Relaxed surfaces of SrCu5P3 (Cmcm)

Miller indices refer to the conventional cell with roughly a = 3.8 Å, b = 12.2 Å, c = 11.9 Å. A slab's termination, or an adsorbate's site, needn't be the most stable one. Unless it was free, the lattice is the bulk crystal's, which may come from another functional.

A (113) slab (80 Cu, 48 P and 16 Sr atoms), relaxed in RPBE with the first 75 atoms held:
144
Lattice="6.472 0 0 0.4586 32.6806 0 0 0 26.2569" pbc="T T F"
P 4.467 32.504 6.649
Cu 5.488 1.51 6.719
Cu 6.297 3.994 6.667
P 0.955 16.259 6.822
Cu 2.321 18.088 6.857
P 6.462 28.887 6.971
P 2.967 12.644 7.055
Sr 1.434 31.812 7.293
Sr 4.333 15.612 7.446
Cu 4.763 30.331 7.525
Cu 3.162 1.831 7.624
P 0.955 2.294 7.622
Cu 1.237 14.059 7.599
P 4.402 3.933 7.797
Cu 2.153 4.337 7.764
P 4.287 18.769 7.833
P 1.493 20.163 7.763
Cu 4.602 27.704 7.8
Cu 1.114 11.44 7.869
Cu 6.499 18.161 7.94
Cu 5.713 20.626 7.923
Cu 2.165 28.696 7.937
Cu 5.149 12.457 8.012
Sr 4.571 7.084 8.081
Cu 3.441 10.584 8.135
Sr 1.577 23.341 8.067
Cu 0.447 26.833 8.093
P 2.682 26.322 8.197
Cu 1.071 8.602 8.286
P 5.667 10.063 8.259
Cu 4.564 24.877 8.27
P 1.382 6.354 8.679
P 4.899 22.646 8.723
Cu 3.427 20.692 9.043
Cu 4.578 32.329 9.058
Cu 5.198 2.053 9.216
Cu 6.425 4.332 9.201
Cu 1.086 15.981 9.221
Cu 2.211 18.394 9.383
P 3.257 30.176 9.382
P 6.238 13.884 9.496
P 5.394 26.477 9.839
P 1.927 10.173 9.875
Cu 1.128 1.997 10.105
Cu 6.344 11.473 10.234
Cu 4.602 18.33 10.23
Cu 3.324 27.753 10.155
Sr 6.506 29.508 10.222
Sr 3.012 13.204 10.318
P 6.605 32.673 10.433
Cu 2.282 7.747 10.532
P 3.342 1.337 10.581
Cu 6.449 8.877 10.615
Cu 4.137 9.877 10.59
P 3.126 16.352 10.57
Cu 5.744 24.053 10.552
Cu 3.437 25.175 10.589
Cu 1.124 26.189 10.574
P 0.34 17.69 10.712
Cu 2.35 32.007 10.682
Sr 3.423 4.541 10.774
Cu 0.136 6.207 10.796
Sr 0.457 20.867 10.827
Cu 3.589 22.489 10.793
Cu 5.337 15.668 10.865
P 4.5 7.484 11.146
P 1.503 23.809 11.142
P 0.293 3.822 11.504
P 3.739 20.181 11.554
Cu 5.425 1.828 11.845
Cu 3.363 29.679 11.77
Cu 4.619 32.105 11.806
Cu 6.364 13.352 11.912
Cu 1.156 15.756 11.951
Cu 2.412 18.182 11.987
P 2.039 27.68 12.201
P 5.025 11.358 12.251
P 0.816 7.697 12.608
P 4.272 24.052 12.611
Sr 5.322 26.995 12.928
Cu 6.912 32.193 12.886
Cu 5.183 8.977 12.96
Sr 1.898 10.641 12.983
Cu 2.189 25.374 12.962
P 5.439 30.168 13.041
Cu 5.338 6.305 13.142
Cu 3.43 15.857 13.068
Cu 1.174 5.304 13.174
Cu 3.036 7.438 13.218
P 1.983 13.842 13.173
Cu 4.65 21.672 13.185
Cu 2.34 22.686 13.169
Cu 6.505 23.812 13.199
P 2.651 31.508 13.184
P 5.645 15.188 13.322
Sr 2.301 1.975 13.435
Cu 5.443 3.707 13.516
Sr 5.741 18.354 13.529
Cu 1.177 29.532 13.53
Cu 2.449 20.108 13.598
Cu 4.196 13.185 13.654
P 3.386 5.008 13.88
P 0.381 21.386 13.916
P 5.55 1.296 14.258
P 2.52 17.686 14.373
Cu 3.574 29.465 14.375
Cu 6.605 13.125 14.536
Cu 4.693 31.877 14.534
Cu 5.363 10.857 14.552
Cu 1.203 15.532 14.695
Cu 2.351 27.171 14.71
P 0.877 25.218 15.033
P 3.932 8.829 15.075
P 6.122 5.123 15.478
Cu 4.245 6.581 15.468
P 3.097 21.544 15.544
Cu 1.213 22.988 15.485
Cu 1.874 4.596 15.622
Cu 0.166 2.724 15.742
Sr 0.744 8.104 15.673
Cu 5.329 21.028 15.663
Sr 4.202 24.524 15.686
Cu 3.613 19.165 15.817
Cu 6.536 27.237 15.833
Cu 5.749 29.697 15.833
Cu 4.201 3.741 15.875
Cu 1.175 20.157 15.948
P 1.49 29.092 15.925
Cu 3.163 10.843 15.994
P 0.916 11.255 15.967
P 4.283 27.698 15.995
P 4.368 12.882 16.131
Cu 2.164 13.349 16.138
Cu 4.081 1.123 16.156
Cu 1.018 17.53 16.231
Sr 1.443 32.247 16.304
Sr 4.35 16.047 16.454
P 2.349 2.535 16.694
P 5.787 18.973 16.778
Cu 3.453 29.773 16.902
P 4.819 31.603 16.934
Cu 6.309 13.662 17.033
Cu 5.49 11.176 17.089
P 1.311 15.357 17.104

A (130) slab with O added as an adsorbate (40 Cu, 1 O, 24 P and 8 Sr atoms), relaxed in RPBE with the first 37 atoms held:
73
Lattice="8.4729 0 0 0 12.0186 0 0 0 27.4429" pbc="T T F"
P 1.084 9.014 6.458
Sr 4.36 9.014 7.029
Cu 1.61 6.978 7.383
Cu 1.61 11.05 7.383
Cu 7.76 7.809 7.509
Cu 7.76 10.219 7.509
P 8.082 0.428 7.789
P 8.082 5.581 7.789
Cu 5.827 0.056 8.284
Cu 5.827 5.954 8.284
P 3.529 6.497 8.537
P 3.529 11.531 8.537
Cu 1.485 0.862 9.119
Cu 1.485 5.147 9.119
P 6.787 9.014 9.309
Cu 4.004 1.72 9.399
Sr 7.44 3.005 9.411
Cu 4.004 4.289 9.399
Sr 1.751 9.014 9.844
P 2.122 3.005 9.861
Cu 7.555 6.774 9.95
Cu 7.555 11.254 9.95
Cu 4.929 7.751 10.195
Cu 4.929 10.277 10.195
P 5.592 0.521 10.686
P 5.592 5.489 10.686
Cu 3.101 6.077 11.021
Cu 3.101 11.95 11.021
P 0.784 6.572 11.521
P 0.784 11.456 11.521
Cu 1.43 1.757 11.857
Cu 1.43 4.253 11.857
Cu 7.347 0.796 12.188
Cu 7.347 5.213 12.188
P 4.196 9.014 12.153
Sr 4.722 3.005 12.408
Sr 7.461 9.014 12.535
P 7.968 3.005 12.795
Cu 4.848 6.803 12.761
Cu 4.848 11.224 12.761
Cu 2.284 7.764 13.063
Cu 2.284 10.263 13.063
P 2.937 0.563 13.429
P 2.937 5.447 13.429
Cu 0.594 0.074 13.911
Cu 0.594 5.935 13.911
P 6.6 6.528 14.271
P 6.6 11.5 14.271
Cu 7.225 1.753 14.772
Cu 7.225 4.257 14.772
Sr 1.881 3.005 15.025
Cu 4.589 0.793 15.056
Cu 4.589 5.216 15.056
P 1.64 9.014 15.064
Sr 4.818 9.014 15.546
Cu 2.372 6.868 15.64
Cu 8.235 7.724 15.55
Cu 8.235 10.304 15.55
Cu 2.372 11.16 15.64
P 5.346 3.005 15.666
P 0.214 0.522 16.36
P 0.214 5.487 16.36
Cu 6.402 6.048 16.662
Cu 6.402 11.98 16.662
P 4.16 6.46 17.203
P 4.16 11.568 17.203
Cu 2.228 0.9 17.379
Cu 2.228 5.109 17.379
Cu 4.546 1.778 17.573
Cu 4.546 4.231 17.573
Sr 7.987 3.005 18.132
P 2.605 3.005 18.274
O 1.645 3.005 19.532

A (130) slab with O added as an adsorbate (40 Cu, 1 O, 24 P and 8 Sr atoms), relaxed in RPBE with the first 37 atoms held:
73
Lattice="8.4729 0 0 0 12.0186 0 0 0 27.4429" pbc="T T F"
P 1.084 9.014 6.458
Sr 4.36 9.014 7.029
Cu 1.61 6.978 7.383
Cu 1.61 11.05 7.383
Cu 7.76 7.809 7.509
Cu 7.76 10.219 7.509
P 8.082 0.428 7.789
P 8.082 5.581 7.789
Cu 5.827 0.056 8.284
Cu 5.827 5.954 8.284
P 3.529 6.497 8.537
P 3.529 11.531 8.537
Cu 1.485 0.862 9.119
Cu 1.485 5.147 9.119
P 6.787 9.014 9.309
Cu 4.004 1.72 9.399
Sr 7.44 3.005 9.411
Cu 4.004 4.289 9.399
Sr 1.751 9.014 9.844
P 2.122 3.005 9.861
Cu 7.555 6.774 9.95
Cu 7.555 11.254 9.95
Cu 4.929 7.751 10.195
Cu 4.929 10.277 10.195
P 5.592 0.521 10.686
P 5.592 5.489 10.686
Cu 3.101 6.077 11.021
Cu 3.101 11.95 11.021
P 0.784 6.572 11.521
P 0.784 11.456 11.521
Cu 1.43 1.757 11.857
Cu 1.43 4.253 11.857
Cu 7.347 0.796 12.188
Cu 7.347 5.213 12.188
P 4.196 9.014 12.153
Sr 4.722 3.005 12.408
Sr 7.461 9.014 12.535
P 7.991 3.008 12.793
Cu 4.832 6.806 12.757
Cu 4.821 11.208 12.764
Cu 2.289 7.766 13.067
Cu 2.272 10.267 13.09
P 2.927 5.443 13.43
P 2.952 0.577 13.454
Cu 0.612 5.934 13.907
Cu 0.644 0.086 13.952
P 6.581 11.516 14.245
P 6.577 6.513 14.257
Cu 7.252 1.737 14.751
Cu 7.27 4.263 14.756
Cu 4.615 5.263 15.012
Cu 4.77 0.801 15.053
Sr 1.946 3.02 15.103
P 1.565 8.993 15.071
Cu 8.117 10.24 15.421
Cu 8.168 7.699 15.539
Sr 4.748 9.04 15.616
P 5.411 3.038 15.671
Cu 2.244 6.849 15.773
Cu 1.962 11.036 16.074
P 0.158 0.513 16.448
P 0.171 5.526 16.403
Cu 6.344 6.073 16.671
P 3.899 11.748 16.942
Cu 6.624 11.695 16.943
P 4.093 6.483 17.189
Cu 4.298 1.889 17.396
Cu 4.416 4.269 17.476
O 4.975 10.682 17.546
Cu 2.091 5.086 17.562
Cu 2.016 0.991 17.705
Sr 7.793 3.074 17.931
P 2.578 3.051 18.518

A (130) slab with OH added as an adsorbate (40 Cu, 1 H, 1 O, 24 P and 8 Sr atoms), relaxed in RPBE with the first 37 atoms held:
74
Lattice="8.4729 0 0 0 12.0186 0 0 0 27.4429" pbc="T T F"
P 1.084 9.014 6.458
Sr 4.36 9.014 7.029
Cu 1.61 6.978 7.383
Cu 1.61 11.05 7.383
Cu 7.76 7.809 7.509
Cu 7.76 10.219 7.509
P 8.082 0.428 7.789
P 8.082 5.581 7.789
Cu 5.827 0.056 8.284
Cu 5.827 5.954 8.284
P 3.529 6.497 8.537
P 3.529 11.531 8.537
Cu 1.485 0.862 9.119
Cu 1.485 5.147 9.119
P 6.787 9.014 9.309
Cu 4.004 1.72 9.399
Sr 7.44 3.005 9.411
Cu 4.004 4.289 9.399
Sr 1.751 9.014 9.844
P 2.122 3.005 9.861
Cu 7.555 6.774 9.95
Cu 7.555 11.254 9.95
Cu 4.929 7.751 10.195
Cu 4.929 10.277 10.195
P 5.592 0.521 10.686
P 5.592 5.489 10.686
Cu 3.101 6.077 11.021
Cu 3.101 11.95 11.021
P 0.784 6.572 11.521
P 0.784 11.456 11.521
Cu 1.43 1.757 11.857
Cu 1.43 4.253 11.857
Cu 7.347 0.796 12.188
Cu 7.347 5.213 12.188
P 4.196 9.014 12.153
Sr 4.722 3.005 12.408
Sr 7.461 9.014 12.535
P 7.986 3.006 12.8
Cu 4.835 6.805 12.767
Cu 4.833 11.217 12.757
Cu 2.285 7.768 13.073
Cu 2.274 10.264 13.082
P 2.919 0.56 13.414
P 2.937 5.451 13.438
Cu 0.605 0.073 13.936
Cu 0.613 5.937 13.911
P 6.603 6.517 14.245
P 6.592 11.5 14.257
Cu 7.217 1.746 14.741
Cu 7.247 4.265 14.772
Cu 4.633 0.776 14.966
Sr 1.929 2.989 15.109
Cu 4.596 5.21 15.073
P 1.588 9.016 15.07
Cu 8.19 7.735 15.525
Sr 4.747 9.022 15.54
P 5.363 3.023 15.631
Cu 8.174 10.294 15.552
Cu 2.245 6.876 15.792
Cu 2.191 11.132 15.872
P 0.155 0.476 16.41
P 0.229 5.534 16.365
Cu 6.377 6.122 16.611
Cu 6.336 11.936 16.645
P 4.11 6.443 17.143
P 4.081 11.627 17.129
Cu 4.326 1.873 17.338
Cu 2.2 5.039 17.496
Cu 2.061 0.968 17.577
Cu 4.567 4.306 17.912
Sr 7.762 3.073 18.068
P 2.558 3.017 18.462
O 6.051 3.985 19.3
H 5.705 4.291 20.149

A (130) slab with OH added as an adsorbate (40 Cu, 1 H, 1 O, 24 P and 8 Sr atoms), relaxed in RPBE with the first 37 atoms held:
74
Lattice="8.4729 0 0 0 12.0186 0 0 0 27.4429" pbc="T T F"
P 1.084 9.014 6.458
Sr 4.36 9.014 7.029
Cu 1.61 6.978 7.383
Cu 1.61 11.05 7.383
Cu 7.76 7.809 7.509
Cu 7.76 10.219 7.509
P 8.082 0.428 7.789
P 8.082 5.581 7.789
Cu 5.827 0.056 8.284
Cu 5.827 5.954 8.284
P 3.529 6.497 8.537
P 3.529 11.531 8.537
Cu 1.485 0.862 9.119
Cu 1.485 5.147 9.119
P 6.787 9.014 9.309
Cu 4.004 1.72 9.399
Sr 7.44 3.005 9.411
Cu 4.004 4.289 9.399
Sr 1.751 9.014 9.844
P 2.122 3.005 9.861
Cu 7.555 6.774 9.95
Cu 7.555 11.254 9.95
Cu 4.929 7.751 10.195
Cu 4.929 10.277 10.195
P 5.592 0.521 10.686
P 5.592 5.489 10.686
Cu 3.101 6.077 11.021
Cu 3.101 11.95 11.021
P 0.784 6.572 11.521
P 0.784 11.456 11.521
Cu 1.43 1.757 11.857
Cu 1.43 4.253 11.857
Cu 7.347 0.796 12.188
Cu 7.347 5.213 12.188
P 4.196 9.014 12.153
Sr 4.722 3.005 12.408
Sr 7.461 9.014 12.535
P 7.988 3.005 12.797
Cu 4.835 6.81 12.762
Cu 4.835 11.218 12.762
Cu 2.279 7.766 13.078
Cu 2.279 10.262 13.078
P 2.928 0.557 13.428
P 2.928 5.452 13.428
Cu 0.606 0.077 13.918
Cu 0.606 5.932 13.918
P 6.6 6.521 14.254
P 6.6 11.507 14.254
Cu 7.22 1.749 14.748
Cu 7.22 4.26 14.748
Cu 4.601 0.782 15.029
Cu 4.601 5.227 15.029
Sr 1.952 3.005 15.122
P 1.602 9.014 15.071
Cu 8.194 7.733 15.535
Sr 4.757 9.014 15.546
Cu 8.194 10.295 15.535
P 5.331 3.005 15.614
Cu 2.244 6.868 15.796
Cu 2.244 11.16 15.796
P 0.197 0.476 16.379
P 0.197 5.533 16.379
Cu 6.362 6.09 16.626
Cu 6.362 11.938 16.626
P 4.104 6.434 17.155
P 4.104 11.594 17.155
Cu 2.142 0.963 17.528
Cu 2.142 5.047 17.528
Cu 4.504 1.776 17.597
Cu 4.504 4.233 17.597
Sr 7.779 3.005 18.008
P 2.504 3.005 18.433
O 5.724 3.005 19.085
H 5.186 3.005 19.891

A (130) slab (40 Cu, 24 P and 8 Sr atoms), relaxed in RPBE with the first 37 atoms held:
72
Lattice="8.4729 0 0 0 12.0186 0 0 0 27.4429" pbc="T T F"
P 1.084 9.014 6.458
Sr 4.36 9.014 7.029
Cu 1.61 6.978 7.383
Cu 1.61 11.05 7.383
Cu 7.76 7.809 7.509
Cu 7.76 10.219 7.509
P 8.082 0.428 7.789
P 8.082 5.581 7.789
Cu 5.827 0.056 8.284
Cu 5.827 5.954 8.284
P 3.529 6.497 8.537
P 3.529 11.531 8.537
Cu 1.485 0.862 9.119
Cu 1.485 5.147 9.119
P 6.787 9.014 9.309
Cu 4.004 1.72 9.399
Sr 7.44 3.005 9.411
Cu 4.004 4.289 9.399
Sr 1.751 9.014 9.844
P 2.122 3.005 9.861
Cu 7.555 6.774 9.95
Cu 7.555 11.254 9.95
Cu 4.929 7.751 10.195
Cu 4.929 10.277 10.195
P 5.592 0.521 10.686
P 5.592 5.489 10.686
Cu 3.101 6.077 11.021
Cu 3.101 11.95 11.021
P 0.784 6.572 11.521
P 0.784 11.456 11.521
Cu 1.43 1.757 11.857
Cu 1.43 4.253 11.857
Cu 7.347 0.796 12.188
Cu 7.347 5.213 12.188
P 4.196 9.014 12.153
Sr 4.722 3.005 12.408
Sr 7.461 9.014 12.535
P 7.984 3.004 12.795
Cu 4.835 6.807 12.76
Cu 4.837 11.219 12.756
Cu 2.28 7.767 13.088
Cu 2.279 10.262 13.093
P 2.928 0.564 13.424
P 2.923 5.447 13.429
Cu 0.61 0.067 13.929
Cu 0.603 5.944 13.921
P 6.592 6.525 14.264
P 6.587 11.499 14.266
Cu 7.253 1.739 14.75
Cu 7.254 4.263 14.752
Cu 4.626 0.768 15.001
Cu 4.616 5.248 15.01
Sr 1.958 3.003 15.106
P 1.591 9.01 15.087
Sr 4.743 9.013 15.546
P 5.396 3.004 15.645
Cu 8.182 7.725 15.55
Cu 8.178 10.295 15.55
Cu 2.237 6.853 15.804
Cu 2.222 11.153 15.835
P 0.179 0.486 16.411
P 0.182 5.517 16.407
Cu 6.355 6.054 16.664
Cu 6.355 11.956 16.666
P 4.1 6.441 17.173
P 4.098 11.593 17.161
Cu 4.416 1.803 17.441
Cu 4.427 4.212 17.454
Cu 2.095 0.969 17.57
Cu 2.101 5.043 17.566
Sr 7.815 3.006 17.921
P 2.624 3.006 18.495

A (010) slab with C added as an adsorbate (1 C, 40 Cu, 24 P and 8 Sr atoms), relaxed in RPBE with the first 54 atoms held:
73
Lattice="7.7335 0 0 0 12.0186 0 0 0 27.753" pbc="T T F"
Cu 0 6.008 6.832
Cu 3.867 6.008 6.832
Cu 1.933 4.358 7.459
Cu 5.8 4.358 7.459
Cu 1.933 1.832 7.556
Cu 5.8 1.832 7.556
P 1.933 6.726 7.648
P 5.8 6.726 7.648
P 0 3.048 7.936
P 3.867 3.048 7.936
P 1.933 11.558 7.91
P 5.8 11.558 7.91
Sr 0 9.146 8.466
Sr 3.867 9.146 8.466
Cu 0 0.61 8.705
Cu 3.867 0.61 8.705
Cu 0 5.074 9.108
Cu 3.867 5.074 9.108
Cu 1.933 6.759 10.028
Cu 5.8 6.759 10.028
Cu 1.933 11.262 10.229
Cu 5.8 11.262 10.229
Sr 1.933 2.937 10.776
Sr 5.8 2.937 10.776
P 1.933 8.964 11.059
P 5.8 8.964 11.059
P 0 0.527 11.17
P 3.867 0.527 11.17
P 0 5.4 11.303
P 3.867 5.4 11.303
Cu 0 7.709 11.818
Cu 3.867 7.709 11.818
Cu 0 10.222 11.853
Cu 3.867 10.222 11.853
Cu 1.933 6.028 12.599
Cu 5.8 6.028 12.599
Cu 1.933 0.019 12.654
Cu 5.8 0.019 12.654
Cu 0 1.699 13.435
Cu 3.867 1.699 13.435
Cu 0 4.213 13.4
Cu 3.867 4.213 13.4
P 0 11.409 13.95
P 3.867 11.409 13.95
P 0 6.536 14.083
P 3.867 6.536 14.083
P 1.933 2.955 14.194
P 5.8 2.955 14.194
Sr 1.933 8.947 14.477
Sr 5.8 8.947 14.477
Cu 1.933 5.253 15.024
Cu 5.8 5.253 15.024
Cu 1.933 0.749 15.226
Cu 5.8 0.749 15.226
Cu 0 11.09 16.16
Cu 3.867 11.082 16.162
Cu 0 6.901 16.343
Cu 3.867 7.015 16.281
Sr 0 2.875 16.627
Sr 3.867 3.043 16.734
P 0 9.082 17.368
P 3.867 9.076 17.41
P 1.945 0.726 17.631
P 5.788 0.726 17.631
P 1.68 5.502 17.631
P 6.053 5.502 17.631
Cu 1.947 7.854 17.745
Cu 5.787 7.854 17.745
C 0 5.285 17.817
Cu 1.925 10.4 17.821
Cu 5.808 10.4 17.821
Cu 0 0.043 18.445
Cu 3.867 0.017 18.449

A (010) slab with C added as an adsorbate (1 C, 40 Cu, 24 P and 8 Sr atoms), relaxed in RPBE with the first 54 atoms held:
73
Lattice="7.7335 0 0 0 12.0186 0 0 0 27.753" pbc="T T F"
Cu 0 6.008 6.832
Cu 3.867 6.008 6.832
Cu 1.933 4.358 7.459
Cu 5.8 4.358 7.459
Cu 1.933 1.832 7.556
Cu 5.8 1.832 7.556
P 1.933 6.726 7.648
P 5.8 6.726 7.648
P 0 3.048 7.936
P 3.867 3.048 7.936
P 1.933 11.558 7.91
P 5.8 11.558 7.91
Sr 0 9.146 8.466
Sr 3.867 9.146 8.466
Cu 0 0.61 8.705
Cu 3.867 0.61 8.705
Cu 0 5.074 9.108
Cu 3.867 5.074 9.108
Cu 1.933 6.759 10.028
Cu 5.8 6.759 10.028
Cu 1.933 11.262 10.229
Cu 5.8 11.262 10.229
Sr 1.933 2.937 10.776
Sr 5.8 2.937 10.776
P 1.933 8.964 11.059
P 5.8 8.964 11.059
P 0 0.527 11.17
P 3.867 0.527 11.17
P 0 5.4 11.303
P 3.867 5.4 11.303
Cu 0 7.709 11.818
Cu 3.867 7.709 11.818
Cu 0 10.222 11.853
Cu 3.867 10.222 11.853
Cu 1.933 6.028 12.599
Cu 5.8 6.028 12.599
Cu 1.933 0.019 12.654
Cu 5.8 0.019 12.654
Cu 0 1.699 13.435
Cu 3.867 1.699 13.435
Cu 0 4.213 13.4
Cu 3.867 4.213 13.4
P 0 11.409 13.95
P 3.867 11.409 13.95
P 0 6.536 14.083
P 3.867 6.536 14.083
P 1.933 2.955 14.194
P 5.8 2.955 14.194
Sr 1.933 8.947 14.477
Sr 5.8 8.947 14.477
Cu 1.933 5.253 15.024
Cu 5.8 5.253 15.024
Cu 1.933 0.749 15.226
Cu 5.8 0.749 15.226
Cu 0 11.098 16.195
Cu 3.867 11.146 16.175
Cu 3.867 6.459 16.461
Cu 0 6.491 16.602
Sr 3.867 3.143 16.745
Sr 0 3.12 16.786
P 0 8.833 17.137
P 3.867 9.131 17.3
P 1.944 5.497 17.386
P 5.789 5.497 17.386
P 1.897 0.814 17.59
P 5.837 0.814 17.59
Cu 2.035 7.791 17.604
Cu 5.698 7.791 17.604
Cu 2.009 10.423 18.011
Cu 5.725 10.423 18.011
C 0 10.099 18.317
Cu 3.867 0.214 18.385
Cu 0 12.003 18.552

A (010) slab (40 Cu, 24 P and 8 Sr atoms), relaxed in RPBE with the first 54 atoms held:
72
Lattice="7.7335 0 0 0 12.0186 0 0 0 27.753" pbc="T T F"
Cu 0 6.008 6.832
Cu 3.867 6.008 6.832
Cu 1.933 4.358 7.459
Cu 5.8 4.358 7.459
Cu 1.933 1.832 7.556
Cu 5.8 1.832 7.556
P 1.933 6.726 7.648
P 5.8 6.726 7.648
P 0 3.048 7.936
P 3.867 3.048 7.936
P 1.933 11.558 7.91
P 5.8 11.558 7.91
Sr 0 9.146 8.466
Sr 3.867 9.146 8.466
Cu 0 0.61 8.705
Cu 3.867 0.61 8.705
Cu 0 5.074 9.108
Cu 3.867 5.074 9.108
Cu 1.933 6.759 10.028
Cu 5.8 6.759 10.028
Cu 1.933 11.262 10.229
Cu 5.8 11.262 10.229
Sr 1.933 2.937 10.776
Sr 5.8 2.937 10.776
P 1.933 8.964 11.059
P 5.8 8.964 11.059
P 0 0.527 11.17
P 3.867 0.527 11.17
P 0 5.4 11.303
P 3.867 5.4 11.303
Cu 0 7.709 11.818
Cu 3.867 7.709 11.818
Cu 0 10.222 11.853
Cu 3.867 10.222 11.853
Cu 1.933 6.028 12.599
Cu 5.8 6.028 12.599
Cu 1.933 0.019 12.654
Cu 5.8 0.019 12.654
Cu 0 1.699 13.435
Cu 3.867 1.699 13.435
Cu 0 4.213 13.4
Cu 3.867 4.213 13.4
P 0 11.409 13.95
P 3.867 11.409 13.95
P 0 6.536 14.083
P 3.867 6.536 14.083
P 1.933 2.955 14.194
P 5.8 2.955 14.194
Sr 1.933 8.947 14.477
Sr 5.8 8.947 14.477
Cu 1.933 5.253 15.024
Cu 5.8 5.253 15.024
Cu 1.933 0.749 15.226
Cu 5.8 0.749 15.226
Cu 0 11.1 16.156
Cu 3.867 11.103 16.157
Cu 0 6.607 16.548
Cu 3.867 6.632 16.539
Sr 0 3.125 16.782
Sr 3.867 3.128 16.778
P 1.938 5.548 17.342
P 5.795 5.548 17.342
P 0 9.057 17.312
P 3.867 9.051 17.299
P 1.929 0.712 17.603
P 5.805 0.712 17.603
Cu 1.93 7.841 17.689
Cu 5.803 7.841 17.689
Cu 1.938 10.368 17.79
Cu 5.796 10.368 17.79
Cu 3.867 0.016 18.437
Cu 0 12.014 18.441

A (130) slab with C added as an adsorbate (1 C, 30 Cu, 18 P and 6 Sr atoms), relaxed in RPBE with the first 35 atoms held:
55
Lattice="8.4729 0 0 0 12.0186 0 0 0 24.6242" pbc="T T F"
P 1.067 9.014 6.459
Sr 4.36 9.014 7.026
Cu 1.598 6.974 7.377
Cu 1.598 11.054 7.377
Cu 7.741 7.812 7.517
Cu 7.741 10.216 7.517
P 8.081 0.414 7.814
P 8.081 5.595 7.814
Cu 5.814 0.081 8.271
Cu 5.814 5.928 8.271
P 3.531 6.506 8.515
P 3.531 11.522 8.515
Cu 1.486 0.824 9.169
Cu 1.486 5.185 9.169
P 6.742 9.014 9.314
Cu 3.995 1.721 9.369
Sr 7.449 3.005 9.415
Cu 3.995 4.288 9.369
Sr 1.714 9.014 9.808
P 2.124 3.005 9.88
Cu 7.506 6.812 9.958
Cu 7.506 11.216 9.958
Cu 4.895 7.75 10.244
Cu 4.895 10.278 10.244
P 5.586 0.542 10.657
P 5.586 5.468 10.657
Cu 3.179 0 11.062
Cu 3.179 6.009 11.062
P 0.771 6.551 11.467
P 0.771 11.477 11.467
Cu 1.463 1.74 11.88
Cu 1.463 4.269 11.88
Cu 7.325 0.803 12.167
Cu 7.325 5.207 12.167
P 4.234 9.014 12.245
Sr 4.605 3.005 12.306
P 8.028 3.005 12.701
Sr 7.343 9.014 12.72
Cu 2.383 7.725 12.77
Cu 2.383 10.303 12.77
Cu 4.864 6.736 13.011
Cu 4.864 11.292 13.011
P 2.839 0.511 13.584
P 2.839 5.497 13.583
Cu 0.548 6.109 13.849
Cu 0.548 11.917 13.849
P 6.73 6.431 14.404
P 6.729 11.597 14.404
Cu 7.252 1.77 14.553
Cu 7.251 4.239 14.553
Cu 4.806 1.127 14.829
Cu 4.806 4.882 14.83
Sr 1.847 3.005 15.101
C 4.343 3.005 15.553
P 5.964 3.005 16.089

A (130) slab with C added as an adsorbate (1 C, 30 Cu, 18 P and 6 Sr atoms), relaxed in RPBE with the first 35 atoms held:
55
Lattice="8.4729 0 0 0 12.0186 0 0 0 24.6242" pbc="T T F"
P 1.067 9.014 6.459
Sr 4.36 9.014 7.026
Cu 1.598 6.974 7.377
Cu 1.598 11.054 7.377
Cu 7.741 7.812 7.517
Cu 7.741 10.216 7.517
P 8.081 0.414 7.814
P 8.081 5.595 7.814
Cu 5.814 0.081 8.271
Cu 5.814 5.928 8.271
P 3.531 6.506 8.515
P 3.531 11.522 8.515
Cu 1.486 0.824 9.169
Cu 1.486 5.185 9.169
P 6.742 9.014 9.314
Cu 3.995 1.721 9.369
Sr 7.449 3.005 9.415
Cu 3.995 4.288 9.369
Sr 1.714 9.014 9.808
P 2.124 3.005 9.88
Cu 7.506 6.812 9.958
Cu 7.506 11.216 9.958
Cu 4.895 7.75 10.244
Cu 4.895 10.278 10.244
P 5.586 0.542 10.657
P 5.586 5.468 10.657
Cu 3.179 0 11.062
Cu 3.179 6.009 11.062
P 0.771 6.551 11.467
P 0.771 11.477 11.467
Cu 1.463 1.74 11.88
Cu 1.463 4.269 11.88
Cu 7.325 0.803 12.167
Cu 7.325 5.207 12.167
P 4.234 9.014 12.245
Sr 4.645 3.025 12.317
Cu 2.345 10.253 12.697
P 8.033 2.976 12.81
Cu 2.372 7.715 12.773
Sr 7.386 9.097 12.755
Cu 4.907 6.832 12.931
Cu 4.783 11.236 12.934
P 2.859 0.578 13.517
P 2.822 5.517 13.597
Cu 0.726 11.932 13.844
Cu 0.537 6.102 13.857
P 6.757 6.43 14.321
C 7.477 11.8 14.487
Cu 7.08 4.179 14.616
Cu 6.959 1.725 14.652
Cu 4.758 5.077 14.748
Cu 4.553 1.107 14.894
P 5.962 11.255 14.97
Sr 1.919 3.059 15.092
P 5.269 3.081 15.766

A (130) slab (30 Cu, 18 P and 6 Sr atoms), relaxed in RPBE with the first 35 atoms held:
54
Lattice="8.4729 0 0 0 12.0186 0 0 0 24.6242" pbc="T T F"
P 1.067 9.014 6.459
Sr 4.36 9.014 7.026
Cu 1.598 6.974 7.377
Cu 1.598 11.054 7.377
Cu 7.741 7.812 7.517
Cu 7.741 10.216 7.517
P 8.081 0.414 7.814
P 8.081 5.595 7.814
Cu 5.814 0.081 8.271
Cu 5.814 5.928 8.271
P 3.531 6.506 8.515
P 3.531 11.522 8.515
Cu 1.486 0.824 9.169
Cu 1.486 5.185 9.169
P 6.742 9.014 9.314
Cu 3.995 1.721 9.369
Sr 7.449 3.005 9.415
Cu 3.995 4.288 9.369
Sr 1.714 9.014 9.808
P 2.124 3.005 9.88
Cu 7.506 6.812 9.958
Cu 7.506 11.216 9.958
Cu 4.895 7.75 10.244
Cu 4.895 10.278 10.244
P 5.586 0.542 10.657
P 5.586 5.468 10.657
Cu 3.179 0 11.062
Cu 3.179 6.009 11.062
P 0.771 6.551 11.467
P 0.771 11.477 11.467
Cu 1.463 1.74 11.88
Cu 1.463 4.269 11.88
Cu 7.325 0.803 12.167
Cu 7.325 5.207 12.167
P 4.234 9.014 12.245
Sr 4.641 3.005 12.317
Sr 7.381 9.014 12.716
P 8.088 3.005 12.809
Cu 2.362 7.731 12.757
Cu 2.362 10.297 12.757
Cu 4.873 6.835 12.96
Cu 4.872 11.193 12.96
P 2.824 0.497 13.61
P 2.825 5.512 13.609
Cu 0.542 6.092 13.856
Cu 0.542 11.934 13.856
P 6.751 6.425 14.315
P 6.751 11.603 14.315
Cu 7.087 1.802 14.606
Cu 7.086 4.207 14.606
Cu 4.757 0.965 14.748
Cu 4.757 5.044 14.749
Sr 1.993 3.005 15.1
P 5.295 3.005 15.667
